Relaxed crystal structures

ZrAsTe (Immm), relaxed in r2SCAN+rVV10:
{"group": "Immm", "cell": {"a": 3.752, "b": 5.661, "c": 13.415}, "sites": [["Zr", "4i", 0, 0, 0.3751], ["As", "4g", 0, 0.2808, 0], ["Te", "4j", 0.5, 0, 0.204]]}

TlYTe4 (P4/nbm), relaxed in r2SCAN+rVV10:
{"group": "P4/nbm", "origin": 2, "cell": {"a": 6.826, "c": 8.473}, "sites": [["Tl", "2a", 0.25, 0.25, 0], ["Y", "2b", 0.25, 0.25, 0.5], ["Te", "8m", 0.1053, 0.8947, 0.2835]]}
